Relaxed surfaces of In2CdPb3 (Cmmm)

Miller indices refer to the conventional cell with roughly a = 4.7 Å, b = 15.0 Å, c = 4.8 Å. A slab's termination, or an adsorbate's site, needn't be the most stable one. Unless it was free, the lattice is the bulk crystal's, which may come from another functional.

A (110) slab (6 Cd, 12 In and 18 Pb atoms), relaxed in r2SCAN:
36
Lattice="4.5912 0 0 0 15.4586 0 0 0 28.8017" pbc="T T F"
Pb 0 15.133 7.809
Pb 2.296 9.727 8.023
Pb 2.296 2.121 8.318
In 0 11.97 8.649
In 0 4.592 8.878
Cd 2.296 6.665 9.352
Cd 2.296 14.311 9.701
In 0 8.724 10.016
In 0 1.331 10.557
Pb 2.296 11.117 10.969
Pb 2.296 3.595 11.3
Pb 0 13.527 11.793
Pb 0 6.09 11.934
Pb 2.296 0.517 12.85
Pb 2.296 8.323 12.876
In 0 3.113 13.745
In 0 10.718 13.652
Cd 2.296 5.308 14.425
Cd 2.296 12.881 14.377
In 0 7.471 15.15
In 0 15.076 15.057
Pb 2.296 9.866 15.925
Pb 2.296 2.214 15.952
Pb 0 12.099 16.867
Pb 0 4.663 17.009
Pb 2.296 14.594 17.501
Pb 2.296 7.072 17.833
In 0 1.4 18.244
In 0 9.466 18.786
Cd 2.296 3.878 19.1
Cd 2.296 11.524 19.45
In 0 13.597 19.923
In 0 6.219 20.152
Pb 2.296 0.61 20.483
Pb 2.296 8.463 20.778
Pb 0 3.057 20.993

A (100) slab (5 Cd, 10 In and 15 Pb atoms), relaxed in r2SCAN:
30
Lattice="4.5912 0 0 0 14.6017 0 0 0 24.5704" pbc="T T F"
Pb 0 0 7.17
Pb 2.296 2.528 7.302
In 0 5.096 7.315
Cd 2.296 7.301 7.338
In 0 9.506 7.315
Pb 2.296 12.073 7.302
Cd 2.296 0 9.564
In 0 2.223 9.683
In 0 12.379 9.683
Pb 2.296 4.731 9.817
Pb 2.296 9.871 9.817
Pb 0 7.301 9.934
Pb 0 0 12.285
Pb 2.296 2.418 12.285
In 0 4.912 12.285
Cd 2.296 7.301 12.285
In 0 9.69 12.285
Pb 2.296 12.184 12.285
Pb 0 7.301 14.636
Pb 2.296 4.731 14.753
Pb 2.296 9.871 14.753
In 0 2.223 14.887
In 0 12.379 14.887
Cd 2.296 0 15.006
Cd 2.296 7.301 17.233
Pb 2.296 2.528 17.269
In 0 5.096 17.255
In 0 9.506 17.255
Pb 2.296 12.073 17.269
Pb 0 0 17.4
